Relaxed structures from a DFT study of the reaction O-ZnEt* + O3 → O-Zn(CH2CH2-OOOH)* (oxidant's insertion; following O-H* + ZnEt2 → O-ZnEt* + C2H6; the grafted Zn is bonded to one O and one OH of the surface) on hydroxylated wurtzite ZnO(0001), with 5.6 bridging OH per nm²

They can include metastable forms and reference structures, such as a clean host or a free molecule. Learned potentials proposed many of the starting structures, and made any amorphous part.

A slab (C2H16O57Zn49, net moment 2 μB), relaxed in r2SCAN+rVV10 with the first 54 atoms held:
124
Lattice="11.174 0 0 -5.587 9.677 0 0 0 27.5" pbc="T T F"
H 0.863 1.576 6
H 6.45 1.576 6
H 0.863 4.802 6
H 6.45 4.801 6
H 0.863 8.027 6
H 6.45 8.027 6
O 0.86 1.577 6.964
O 6.447 1.577 6.964
O 3.672 3.197 6.997
O 9.259 3.197 6.997
O 0.86 4.803 6.964
O 6.447 4.803 6.964
O -1.915 6.423 6.997
O 3.672 6.423 6.997
O 0.86 8.028 6.964
O 6.447 8.029 6.964
O -1.915 9.648 6.997
O 3.672 9.649 6.997
Zn 4.475 1.585 7.592
Zn 10.062 1.585 7.592
Zn 1.898 3.19 7.625
Zn 7.486 3.19 7.625
Zn -1.112 4.81 7.592
Zn 4.475 4.81 7.592
Zn -3.689 6.416 7.625
Zn 1.899 6.416 7.625
Zn -1.112 8.036 7.592
Zn 4.475 8.036 7.592
Zn -3.689 9.642 7.625
Zn 1.898 9.642 7.625
O 4.606 1.587 9.586
O 10.193 1.587 9.586
O 1.751 3.179 9.559
O 7.339 3.179 9.559
O -0.981 4.812 9.586
O 4.606 4.812 9.586
O 1.752 6.405 9.559
O 7.339 6.405 9.559
O -0.981 8.038 9.586
O 4.606 8.038 9.586
O -3.836 9.63 9.559
O 1.751 9.63 9.559
Zn 3.638 3.2 10.166
Zn 9.225 3.2 10.166
Zn -1.949 6.425 10.166
Zn 3.638 6.425 10.166
Zn -1.949 9.651 10.166
Zn 3.638 9.651 10.166
Zn 0.864 1.565 10.272
Zn 6.451 1.565 10.272
Zn 0.864 4.791 10.272
Zn 6.451 4.79 10.272
Zn 0.864 8.016 10.272
Zn 6.451 8.016 10.272
O 3.56 3.211 12.142
O 9.178 3.154 12.144
O -1.994 6.4 12.144
O 3.611 6.453 12.134
O -1.938 9.613 12.112
O 3.614 9.66 12.139
O 0.879 1.577 12.242
O 6.437 1.606 12.198
O 0.888 4.8 12.248
O 6.452 4.822 12.224
O 0.89 8.021 12.208
O 6.459 7.995 12.214
Zn 4.537 1.591 12.693
Zn -1.037 4.777 12.655
Zn 4.544 4.823 12.718
Zn -1.004 8.001 12.732
Zn 10.155 1.566 12.795
Zn 4.57 8.054 12.771
Zn -3.769 9.604 12.837
Zn 7.34 3.202 12.918
Zn 1.812 6.436 12.926
Zn 1.768 9.668 12.86
Zn 1.77 3.178 12.981
Zn 7.367 6.413 12.98
O 4.459 1.593 14.612
O -1.049 4.641 14.589
O 4.462 4.852 14.645
O -0.94 7.911 14.667
O 4.58 8.128 14.712
O 7.306 0.078 14.801
O 10.195 1.549 14.764
O -3.645 9.529 14.765
O 7.293 3.22 14.884
O 1.819 6.45 14.918
O 7.427 6.392 14.976
O 1.713 3.171 15.065
Zn 9.176 3.103 15.333
Zn 3.682 3.213 15.343
Zn -1.837 6.323 15.321
Zn -1.797 9.565 15.296
Zn 0.732 4.886 15.41
Zn 3.732 6.508 15.421
Zn 3.586 9.654 15.355
Zn 0.86 1.361 15.489
Zn 6.218 1.619 15.539
Zn 6.23 4.817 15.585
Zn 0.82 8.124 15.582
Zn 6.364 8.056 15.661
O 5.261 3.194 16.697
O -0.443 5.891 16.719
O 5.338 6.416 16.724
O -0.274 9.624 16.669
O -4.969 9.673 16.928
O 2.371 7.967 17.109
O -1.721 3.205 17.3
O 8.889 0.328 17.365
H 11.008 0.061 17.485
H -0.38 9.596 17.624
H 5.156 3.168 17.652
H 5.184 6.436 17.673
H 9.136 2.437 17.789
O 2.563 9.001 17.929
Zn -1.346 4.907 17.998
H -3.598 6.85 18.213
H -2.132 7.816 18.338
C -2.803 7.162 18.899
C -2.063 5.984 19.506
H -3.284 7.774 19.672
H -2.711 5.309 20.068
H -1.215 6.282 20.123

A slab (C2H16O57Zn49), relaxed in r2SCAN+rVV10 with the first 54 atoms held:
124
Lattice="11.174 0 0 -5.587 9.677 0 0 0 27.5" pbc="T T F"
H 0.863 1.576 6
H 6.45 1.576 6
H 0.863 4.802 6
H 6.45 4.801 6
H 0.863 8.027 6
H 6.45 8.027 6
O 0.86 1.577 6.964
O 6.447 1.577 6.964
O 3.672 3.197 6.997
O 9.259 3.197 6.997
O 0.86 4.803 6.964
O 6.447 4.803 6.964
O -1.915 6.423 6.997
O 3.672 6.423 6.997
O 0.86 8.028 6.964
O 6.447 8.029 6.964
O -1.915 9.648 6.997
O 3.672 9.649 6.997
Zn 4.475 1.585 7.592
Zn 10.062 1.585 7.592
Zn 1.898 3.19 7.625
Zn 7.486 3.19 7.625
Zn -1.112 4.81 7.592
Zn 4.475 4.81 7.592
Zn -3.689 6.416 7.625
Zn 1.899 6.416 7.625
Zn -1.112 8.036 7.592
Zn 4.475 8.036 7.592
Zn -3.689 9.642 7.625
Zn 1.898 9.642 7.625
O 4.606 1.587 9.586
O 10.193 1.587 9.586
O 1.751 3.179 9.559
O 7.339 3.179 9.559
O -0.981 4.812 9.586
O 4.606 4.812 9.586
O 1.752 6.405 9.559
O 7.339 6.405 9.559
O -0.981 8.038 9.586
O 4.606 8.038 9.586
O -3.836 9.63 9.559
O 1.751 9.63 9.559
Zn 3.638 3.2 10.166
Zn 9.225 3.2 10.166
Zn -1.949 6.425 10.166
Zn 3.638 6.425 10.166
Zn -1.949 9.651 10.166
Zn 3.638 9.651 10.166
Zn 0.864 1.565 10.272
Zn 6.451 1.565 10.272
Zn 0.864 4.791 10.272
Zn 6.451 4.79 10.272
Zn 0.864 8.016 10.272
Zn 6.451 8.016 10.272
O 3.564 3.192 12.147
O 9.177 3.155 12.146
O -2.005 6.383 12.133
O 3.62 6.451 12.137
O -1.948 9.641 12.108
O 3.61 9.665 12.141
O 0.864 1.584 12.246
O 6.445 1.603 12.199
O 6.456 4.813 12.223
O 0.886 8.018 12.204
O 6.466 7.998 12.214
O 0.899 4.806 12.253
Zn 4.558 1.59 12.738
Zn -1.032 4.772 12.655
Zn 4.549 4.807 12.703
Zn -1.026 8.007 12.663
Zn 10.144 1.572 12.815
Zn 4.575 8.064 12.759
Zn -3.776 9.615 12.839
Zn 7.343 3.195 12.942
Zn 1.819 6.444 12.917
Zn 1.763 9.666 12.868
Zn 1.774 3.175 12.981
Zn 7.359 6.407 12.979
O -1.018 4.66 14.592
O 4.47 4.822 14.628
O -1.016 7.924 14.58
O 4.524 1.577 14.662
O 4.583 8.14 14.699
O 7.287 0.003 14.807
O 10.165 1.561 14.795
O -3.664 9.557 14.768
O 7.307 3.215 14.902
O 1.851 6.491 14.934
O 7.412 6.388 14.978
O 1.721 3.178 15.073
Zn -1.844 6.331 15.275
Zn -1.816 9.57 15.292
Zn 9.187 3.147 15.373
Zn 3.698 3.187 15.361
Zn 0.76 4.906 15.395
Zn 3.775 6.492 15.353
Zn 3.564 9.667 15.358
Zn 0.836 1.373 15.504
Zn 0.723 8.076 15.497
Zn 6.231 4.794 15.59
Zn 6.282 1.582 15.673
Zn 6.359 8.061 15.656
O 5.246 3.213 16.718
O -0.334 6.079 16.657
O 5.313 6.421 16.712
O -0.318 9.469 16.672
O -4.997 9.666 16.929
O -1.638 3.423 17.323
O 3.236 9.115 17.31
O 7.733 1.415 17.36
H 10.983 0.005 17.493
H -0.401 9.416 17.627
H 5.174 3.198 17.676
H 5.127 6.464 17.654
H 8.949 2.802 17.78
Zn -1.268 5.144 17.944
O 7.928 0.231 17.952
H -2.315 7.975 18.062
H -3.685 6.87 18.159
C -2.877 7.326 18.739
C -1.988 6.298 19.406
H -3.358 7.98 19.48
H -1.126 6.727 19.915
H -2.522 5.616 20.07

A slab (C2H16O57Zn49), relaxed in r2SCAN+rVV10 with the first 54 atoms held:
124
Lattice="11.174 0 0 -5.587 9.677 0 0 0 27.5" pbc="T T F"
H 0.863 1.576 6
H 6.45 1.576 6
H 0.863 4.802 6
H 6.45 4.801 6
H 0.863 8.027 6
H 6.45 8.027 6
O 0.86 1.577 6.964
O 6.447 1.577 6.964
O 3.672 3.197 6.997
O 9.259 3.197 6.997
O 0.86 4.803 6.964
O 6.447 4.803 6.964
O -1.915 6.423 6.997
O 3.672 6.423 6.997
O 0.86 8.028 6.964
O 6.447 8.029 6.964
O -1.915 9.648 6.997
O 3.672 9.649 6.997
Zn 4.475 1.585 7.592
Zn 10.062 1.585 7.592
Zn 1.898 3.19 7.625
Zn 7.486 3.19 7.625
Zn -1.112 4.81 7.592
Zn 4.475 4.81 7.592
Zn -3.689 6.416 7.625
Zn 1.899 6.416 7.625
Zn -1.112 8.036 7.592
Zn 4.475 8.036 7.592
Zn -3.689 9.642 7.625
Zn 1.898 9.642 7.625
O 4.606 1.587 9.586
O 10.193 1.587 9.586
O 1.751 3.179 9.559
O 7.339 3.179 9.559
O -0.981 4.812 9.586
O 4.606 4.812 9.586
O 1.752 6.405 9.559
O 7.339 6.405 9.559
O -0.981 8.038 9.586
O 4.606 8.038 9.586
O -3.836 9.63 9.559
O 1.751 9.63 9.559
Zn 3.638 3.2 10.166
Zn 9.225 3.2 10.166
Zn -1.949 6.425 10.166
Zn 3.638 6.425 10.166
Zn -1.949 9.651 10.166
Zn 3.638 9.651 10.166
Zn 0.864 1.565 10.272
Zn 6.451 1.565 10.272
Zn 0.864 4.791 10.272
Zn 6.451 4.79 10.272
Zn 0.864 8.016 10.272
Zn 6.451 8.016 10.272
O 9.151 3.21 12.132
O -1.97 6.429 12.146
O 3.596 6.432 12.134
O -1.97 9.616 12.131
O 3.657 9.658 12.117
O 0.882 1.6 12.23
O 6.431 1.57 12.207
O 3.579 3.163 12.153
O 6.444 4.805 12.213
O 0.877 8.039 12.226
O 6.475 7.972 12.2
O 0.891 4.811 12.261
Zn 10.142 1.615 12.714
Zn -1.037 4.806 12.683
Zn 4.541 4.797 12.7
Zn 4.586 8.032 12.731
Zn 4.545 1.552 12.772
Zn -1.015 8.029 12.791
Zn -3.812 9.604 12.831
Zn 7.313 3.182 12.916
Zn 1.801 6.455 12.934
Zn 1.826 9.666 12.86
Zn 1.787 3.191 12.979
Zn 7.384 6.386 12.962
O 10.157 1.721 14.649
O -1.053 4.735 14.622
O 4.442 4.776 14.623
O 4.487 1.477 14.714
O 4.622 8.048 14.658
O 7.552 0.049 14.784
O -0.97 8.011 14.755
O -3.854 9.559 14.772
O 7.229 3.161 14.875
O 7.434 6.301 14.922
O 1.816 6.525 14.959
O 1.734 3.203 15.074
Zn 9.406 0.022 15.317
Zn 9.115 3.208 15.313
Zn 3.745 6.452 15.327
Zn 0.77 1.459 15.403
Zn 3.713 3.14 15.391
Zn 0.744 4.92 15.426
Zn -1.852 6.397 15.437
Zn -1.998 9.552 15.355
Zn 0.859 8.219 15.521
Zn 6.294 1.522 15.623
Zn 6.215 4.776 15.574
Zn 6.377 7.952 15.655
O 10.959 0.13 16.681
O 5.253 3.185 16.739
O 5.294 6.375 16.682
O -0.399 5.89 16.773
O 0.575 9.631 16.91
O -3.177 7.805 17.118
O 9.162 3.388 17.294
O 3.301 0.189 17.362
H -0.21 9.603 17.469
H 10.828 0.3 17.618
H 5.24 6.374 17.641
H 5.09 3.163 17.686
H 8.463 2.926 17.764
O -2.937 8.835 17.948
Zn -1.239 4.95 18.099
H -2.733 6.985 19.916
C -1.382 5.286 20.043
H -1.033 7.429 19.952
C -1.765 6.721 20.344
H -2.119 4.565 20.406
H -0.401 5.02 20.445
H -1.833 6.889 21.427

A slab (C2H16O57Zn49, net moment 2 μB), relaxed in r2SCAN+rVV10 with the first 54 atoms held:
124
Lattice="11.174 0 0 -5.587 9.677 0 0 0 27.5" pbc="T T F"
H 0.863 1.576 6
H 6.45 1.576 6
H 0.863 4.802 6
H 6.45 4.802 6
H 0.863 8.027 6
H 6.45 8.027 6
O 0.86 1.577 6.964
O 6.447 1.577 6.964
O 3.672 3.197 6.997
O 9.259 3.197 6.997
O 0.86 4.803 6.964
O 6.447 4.803 6.964
O -1.915 6.423 6.997
O 3.672 6.423 6.997
O 0.86 8.028 6.964
O 6.447 8.029 6.964
O -1.915 9.648 6.997
O 3.672 9.648 6.997
Zn 4.475 1.585 7.592
Zn 10.062 1.585 7.592
Zn 1.898 3.19 7.626
Zn 7.486 3.19 7.626
Zn -1.112 4.81 7.592
Zn 4.475 4.81 7.592
Zn -3.688 6.416 7.626
Zn 1.898 6.416 7.626
Zn -1.112 8.036 7.592
Zn 4.475 8.036 7.592
Zn -3.688 9.642 7.626
Zn 1.898 9.642 7.626
O 4.606 1.587 9.586
O 10.193 1.587 9.586
O 1.752 3.179 9.559
O 7.339 3.179 9.559
O -0.981 4.812 9.586
O 4.606 4.812 9.586
O 1.752 6.405 9.559
O 7.339 6.405 9.559
O -0.981 8.038 9.586
O 4.606 8.038 9.586
O -3.836 9.63 9.559
O 1.752 9.63 9.559
Zn 3.638 3.2 10.166
Zn 9.225 3.2 10.166
Zn -1.949 6.425 10.166
Zn 3.638 6.425 10.166
Zn -1.949 9.651 10.166
Zn 3.638 9.651 10.166
Zn 0.864 1.565 10.272
Zn 6.451 1.565 10.272
Zn 0.864 4.791 10.272
Zn 6.451 4.79 10.272
Zn 0.864 8.016 10.272
Zn 6.451 8.016 10.272
O 9.149 3.169 12.128
O -1.94 6.41 12.118
O 3.611 6.438 12.134
O -1.984 9.628 12.13
O 3.625 9.636 12.145
O 6.446 1.572 12.215
O 3.579 3.22 12.155
O 0.887 4.776 12.231
O 6.433 4.807 12.208
O 6.459 8.014 12.217
O 0.896 8.08 12.205
O 0.888 1.566 12.257
Zn 4.541 1.588 12.7
Zn 10.138 1.579 12.74
Zn -1.034 4.767 12.651
Zn -0.996 8.033 12.719
Zn 4.548 4.83 12.778
Zn 1.777 6.445 12.843
Zn 4.569 8.031 12.791
Zn 7.316 3.196 12.92
Zn 7.395 6.399 12.869
Zn -3.788 9.597 12.92
Zn 7.402 0 12.957
Zn 1.786 3.174 12.982
O 4.446 1.59 14.623
O -1.032 4.629 14.578
O 10.135 1.619 14.681
O 4.5 4.887 14.722
O -0.948 7.984 14.652
O 4.601 8.008 14.742
O -3.627 6.359 14.79
O 1.707 6.474 14.794
O 7.447 0.088 14.927
O 7.238 3.218 14.882
O -3.743 9.521 14.922
O 1.733 3.168 15.079
Zn 9.124 3.142 15.317
Zn -1.772 6.338 15.258
Zn -1.839 9.587 15.325
Zn 0.758 1.421 15.444
Zn 3.716 3.229 15.395
Zn 0.747 4.885 15.397
Zn 3.583 6.481 15.36
Zn 3.755 9.635 15.471
Zn 6.212 1.603 15.565
Zn 6.313 4.858 15.633
Zn 6.409 7.885 15.6
Zn 0.816 8.137 15.596
O 10.963 0.14 16.742
O 5.263 3.165 16.743
O -0.402 5.971 16.677
O -0.302 9.642 16.672
O 6.198 6.394 16.939
O 2.342 8.151 17.119
O 9.181 3.417 17.305
O 3.284 6.115 17.352
H 5.417 6.401 17.504
H -0.354 9.586 17.63
H 10.838 0.287 17.683
H 5.092 3.175 17.688
H 8.416 3.047 17.755
O 2.527 7.085 17.917
Zn -1.334 5.069 17.987
H -2.039 7.883 19.018
H -0.303 7.671 19.271
C -1.29 7.424 19.668
C -1.484 5.924 19.768
H -2.476 5.644 20.13
H -0.724 5.438 20.384
H -1.382 7.898 20.653

A slab (C2H16O57Zn49), relaxed in r2SCAN+rVV10 with the first 54 atoms held:
124
Lattice="11.174 0 0 -5.587 9.677 0 0 0 27.5" pbc="T T F"
H 0.863 1.576 6
H 6.45 1.576 6
H 0.863 4.802 6
H 6.45 4.801 6
H 0.863 8.027 6
H 6.45 8.027 6
O 0.86 1.577 6.964
O 6.447 1.577 6.964
O 3.672 3.197 6.997
O 9.259 3.197 6.997
O 0.86 4.803 6.964
O 6.447 4.803 6.964
O -1.915 6.423 6.997
O 3.672 6.423 6.997
O 0.86 8.028 6.964
O 6.447 8.029 6.964
O -1.915 9.648 6.997
O 3.672 9.649 6.997
Zn 4.475 1.585 7.592
Zn 10.062 1.585 7.592
Zn 1.898 3.19 7.625
Zn 7.486 3.19 7.625
Zn -1.112 4.81 7.592
Zn 4.475 4.81 7.592
Zn -3.689 6.416 7.625
Zn 1.899 6.416 7.625
Zn -1.112 8.036 7.592
Zn 4.475 8.036 7.592
Zn -3.689 9.642 7.625
Zn 1.898 9.642 7.625
O 4.606 1.587 9.586
O 10.193 1.587 9.586
O 1.751 3.179 9.559
O 7.339 3.179 9.559
O -0.981 4.812 9.586
O 4.606 4.812 9.586
O 1.752 6.405 9.559
O 7.339 6.405 9.559
O -0.981 8.038 9.586
O 4.606 8.038 9.586
O -3.836 9.63 9.559
O 1.751 9.63 9.559
Zn 3.638 3.2 10.166
Zn 9.225 3.2 10.166
Zn -1.949 6.425 10.166
Zn 3.638 6.425 10.166
Zn -1.949 9.651 10.166
Zn 3.638 9.651 10.166
Zn 0.864 1.565 10.272
Zn 6.451 1.565 10.272
Zn 0.864 4.791 10.272
Zn 6.451 4.79 10.272
Zn 0.864 8.016 10.272
Zn 6.451 8.016 10.272
O 3.567 3.193 12.142
O 9.14 3.197 12.108
O -1.972 6.408 12.117
O 3.629 6.46 12.135
O -2.002 9.633 12.127
O 3.588 9.649 12.142
O 6.445 1.549 12.227
O 0.884 1.574 12.25
O 0.912 4.814 12.236
O 6.448 4.789 12.214
O 0.886 8.048 12.221
O 6.477 7.998 12.236
Zn 4.54 1.576 12.703
Zn 10.123 1.604 12.673
Zn -1.022 4.782 12.661
Zn 4.543 4.812 12.697
Zn -1.021 8.026 12.695
Zn 4.576 8.068 12.758
Zn 7.332 3.172 12.926
Zn 7.399 6.367 12.915
Zn 1.815 6.456 12.907
Zn -3.799 9.612 12.923
Zn 1.77 3.195 12.971
Zn 1.783 9.643 12.988
O 4.444 1.56 14.632
O 10.107 1.699 14.595
O -0.997 4.7 14.572
O 4.478 4.822 14.622
O -1.051 8 14.619
O 4.629 8.169 14.714
O 7.265 3.15 14.897
O 7.481 6.278 14.894
O 1.889 6.529 14.894
O -3.811 9.571 14.947
O 1.807 9.657 14.988
O 1.721 3.202 15.061
Zn 3.687 3.203 15.347
Zn 9.161 3.242 15.33
Zn -1.78 6.338 15.324
Zn 3.774 6.503 15.338
Zn 9.308 0.087 15.365
Zn 0.705 1.493 15.394
Zn 0.771 4.949 15.42
Zn -1.889 9.589 15.35
Zn 6.433 7.842 15.484
Zn 6.209 1.544 15.567
Zn 6.237 4.754 15.582
Zn 0.668 7.996 15.629
O 5.342 6.381 16.636
O 5.249 3.156 16.712
O -0.197 6.203 16.656
O -0.317 9.575 16.702
O 10.675 0.616 16.912
O -1.664 3.531 17.285
H 10.336 1.395 17.379
H 5.391 6.641 17.563
O -3.845 8.37 17.65
H 5.108 3.209 17.661
H -0.446 9.555 17.654
H 8.774 3.227 17.826
H 5.661 9.281 17.869
Zn -1.172 5.357 18.005
O -3.282 7.139 18.074
O 6.113 8.555 18.455
H -1.851 8.125 19.201
C -2.602 7.342 19.349
C -1.97 6.012 19.676
H -2.702 5.328 20.109
H -3.358 7.688 20.057
H -1.182 6.169 20.417

A slab (C2H16O57Zn49), relaxed in r2SCAN+rVV10 with the first 54 atoms held:
124
Lattice="11.174 0 0 -5.587 9.677 0 0 0 27.5" pbc="T T F"
H 0.863 1.576 6
H 6.45 1.576 6
H 0.863 4.802 6
H 6.45 4.801 6
H 0.863 8.027 6
H 6.45 8.027 6
O 0.86 1.577 6.964
O 6.447 1.577 6.964
O 3.672 3.197 6.997
O 9.259 3.197 6.997
O 0.86 4.803 6.964
O 6.447 4.803 6.964
O -1.915 6.423 6.997
O 3.672 6.423 6.997
O 0.86 8.028 6.964
O 6.447 8.029 6.964
O -1.915 9.648 6.997
O 3.672 9.649 6.997
Zn 4.475 1.585 7.592
Zn 10.062 1.585 7.592
Zn 1.898 3.19 7.625
Zn 7.486 3.19 7.625
Zn -1.112 4.81 7.592
Zn 4.475 4.81 7.592
Zn -3.689 6.416 7.625
Zn 1.899 6.416 7.625
Zn -1.112 8.036 7.592
Zn 4.475 8.036 7.592
Zn -3.689 9.642 7.625
Zn 1.898 9.642 7.625
O 4.606 1.587 9.586
O 10.193 1.587 9.586
O 1.751 3.179 9.559
O 7.339 3.179 9.559
O -0.981 4.812 9.586
O 4.606 4.812 9.586
O 1.752 6.405 9.559
O 7.339 6.405 9.559
O -0.981 8.038 9.586
O 4.606 8.038 9.586
O -3.836 9.63 9.559
O 1.751 9.63 9.559
Zn 3.638 3.2 10.166
Zn 9.225 3.2 10.166
Zn -1.949 6.425 10.166
Zn 3.638 6.425 10.166
Zn -1.949 9.651 10.166
Zn 3.638 9.651 10.166
Zn 0.864 1.565 10.272
Zn 6.451 1.565 10.272
Zn 0.864 4.791 10.272
Zn 6.451 4.79 10.272
Zn 0.864 8.016 10.272
Zn 6.451 8.016 10.272
O 3.557 3.192 12.145
O 9.149 3.173 12.113
O -2 6.401 12.123
O 3.59 6.427 12.129
O -1.977 9.627 12.124
O 3.617 9.657 12.127
O 6.441 1.582 12.218
O 0.894 4.808 12.241
O 6.45 4.815 12.224
O 0.894 8.05 12.23
O 6.482 8.004 12.224
O 0.901 1.576 12.25
Zn 4.538 1.582 12.709
Zn 10.151 1.602 12.703
Zn -1.04 4.78 12.669
Zn 4.544 4.802 12.701
Zn -1.026 8.005 12.686
Zn 4.571 8.033 12.688
Zn 7.392 0.003 12.911
Zn 7.34 3.196 12.931
Zn 1.789 6.436 12.934
Zn -3.781 9.607 12.912
Zn 1.765 3.2 12.994
Zn 7.381 6.397 12.978
O 4.466 1.56 14.638
O 10.171 1.635 14.639
O -1.053 4.68 14.573
O 4.465 4.802 14.628
O -1.018 7.936 14.616
O 4.564 8.055 14.615
O 7.456 0.067 14.901
O 7.285 3.194 14.902
O -3.729 9.553 14.911
O 7.417 6.373 14.972
O 1.799 6.51 14.955
O 1.711 3.204 15.089
Zn 9.356 0.001 15.313
Zn 9.184 3.167 15.339
Zn 3.716 6.452 15.33
Zn -1.827 9.56 15.334
Zn 0.772 1.455 15.429
Zn 3.678 3.185 15.37
Zn -1.825 6.321 15.363
Zn 0.764 8.158 15.422
Zn 0.672 4.916 15.52
Zn 6.229 1.602 15.58
Zn 6.229 4.798 15.585
Zn 6.303 7.979 15.581
O -0.217 9.575 16.632
O 10.972 0.035 16.669
O 5.257 3.19 16.711
O 5.275 6.437 16.685
O -0.442 5.959 16.804
O -1.49 3.238 17.27
H 10.894 0.112 17.624
H 5.15 6.44 17.638
H -0.232 9.3 17.562
H 5.152 3.161 17.666
H 9.236 2.577 17.804
H -0.004 6.971 17.782
Zn -1.675 5.052 17.968
H -2.375 7.928 18.177
H 7.218 5.996 18.391
O 0.259 7.616 18.559
C -3.034 6.016 18.985
C -2.617 7.464 19.149
H -3.389 8.084 19.624
O -0.363 6.935 19.651
H 7.907 5.576 19.958
O -1.531 7.678 20.053

A slab (C2H16O57Zn49), relaxed in r2SCAN+rVV10 with the first 54 atoms held:
124
Lattice="11.174 0 0 -5.587 9.677 0 0 0 27.5" pbc="T T F"
H 0.863 1.576 6
H 6.45 1.576 6
H 0.863 4.802 6
H 6.45 4.801 6
H 0.863 8.027 6
H 6.45 8.027 6
O 0.86 1.577 6.964
O 6.447 1.577 6.964
O 3.672 3.197 6.997
O 9.259 3.197 6.997
O 0.86 4.803 6.964
O 6.447 4.803 6.964
O -1.915 6.423 6.997
O 3.672 6.423 6.997
O 0.86 8.028 6.964
O 6.447 8.029 6.964
O -1.915 9.648 6.997
O 3.672 9.649 6.997
Zn 4.475 1.585 7.592
Zn 10.062 1.585 7.592
Zn 1.898 3.19 7.625
Zn 7.486 3.19 7.625
Zn -1.112 4.81 7.592
Zn 4.475 4.81 7.592
Zn -3.689 6.416 7.625
Zn 1.899 6.416 7.625
Zn -1.112 8.036 7.592
Zn 4.475 8.036 7.592
Zn -3.689 9.642 7.625
Zn 1.898 9.642 7.625
O 4.606 1.587 9.586
O 10.193 1.587 9.586
O 1.751 3.179 9.559
O 7.339 3.179 9.559
O -0.981 4.812 9.586
O 4.606 4.812 9.586
O 1.752 6.405 9.559
O 7.339 6.405 9.559
O -0.981 8.038 9.586
O 4.606 8.038 9.586
O -3.836 9.63 9.559
O 1.751 9.63 9.559
Zn 3.638 3.2 10.166
Zn 9.225 3.2 10.166
Zn -1.949 6.425 10.166
Zn 3.638 6.425 10.166
Zn -1.949 9.651 10.166
Zn 3.638 9.651 10.166
Zn 0.864 1.565 10.272
Zn 6.451 1.565 10.272
Zn 0.864 4.791 10.272
Zn 6.451 4.79 10.272
Zn 0.864 8.016 10.272
Zn 6.451 8.016 10.272
O 3.567 3.187 12.133
O 9.162 3.168 12.129
O -1.996 6.404 12.126
O 3.612 6.427 12.117
O -1.995 9.63 12.125
O 3.597 9.672 12.144
O 0.876 1.572 12.25
O 6.452 1.561 12.224
O 0.893 4.814 12.235
O 6.464 4.812 12.223
O 6.49 8.01 12.223
O 0.888 8.056 12.219
Zn 4.543 1.575 12.692
Zn -1.039 4.784 12.665
Zn 4.553 4.797 12.683
Zn -1.025 8.016 12.686
Zn 4.574 8.05 12.668
Zn 10.145 1.594 12.774
Zn 7.339 3.184 12.916
Zn 1.805 6.454 12.89
Zn -3.796 9.622 12.932
Zn 1.768 3.189 12.963
Zn 7.383 6.404 12.975
Zn 1.791 9.651 12.976
O 4.476 1.56 14.619
O -1.033 4.708 14.587
O 4.495 4.785 14.607
O -1.034 7.969 14.609
O 4.572 8.056 14.587
O 10.152 1.642 14.732
O 7.275 3.176 14.896
O 1.861 6.519 14.883
O -3.755 9.583 14.936
O 1.732 3.226 15.002
O 7.426 6.376 14.975
O 1.816 9.665 14.977
Zn 3.677 3.181 15.342
Zn 9.158 3.211 15.325
Zn 3.757 6.443 15.285
Zn -1.849 9.579 15.309
Zn 0.754 4.952 15.36
Zn -1.82 6.341 15.355
Zn 3.73 9.643 15.353
Zn 0.766 1.459 15.547
Zn 6.226 1.562 15.561
Zn 6.239 4.784 15.567
Zn 0.682 8.014 15.601
Zn 6.29 7.98 15.582
O 5.246 3.152 16.707
O -0.237 6.248 16.665
O 5.299 6.376 16.677
O 5.29 9.53 16.687
O -0.295 9.574 16.692
O -1.56 3.583 17.263
H -0.27 2.881 17.389
O 0.717 2.528 17.506
H 10.866 0.032 17.632
H 5.169 6.417 17.627
H -0.434 9.523 17.641
H 5.102 3.137 17.657
H 9.078 3.141 17.93
Zn -0.529 5.28 18.175
O 0.574 1.71 18.733
O -0.248 2.417 19.625
H 1.469 3.545 19.792
C -0.287 4.812 20.05
C 0.478 3.518 20.246
H -1.254 4.742 20.56
H 0.265 5.607 20.563
H 0.584 3.237 21.301
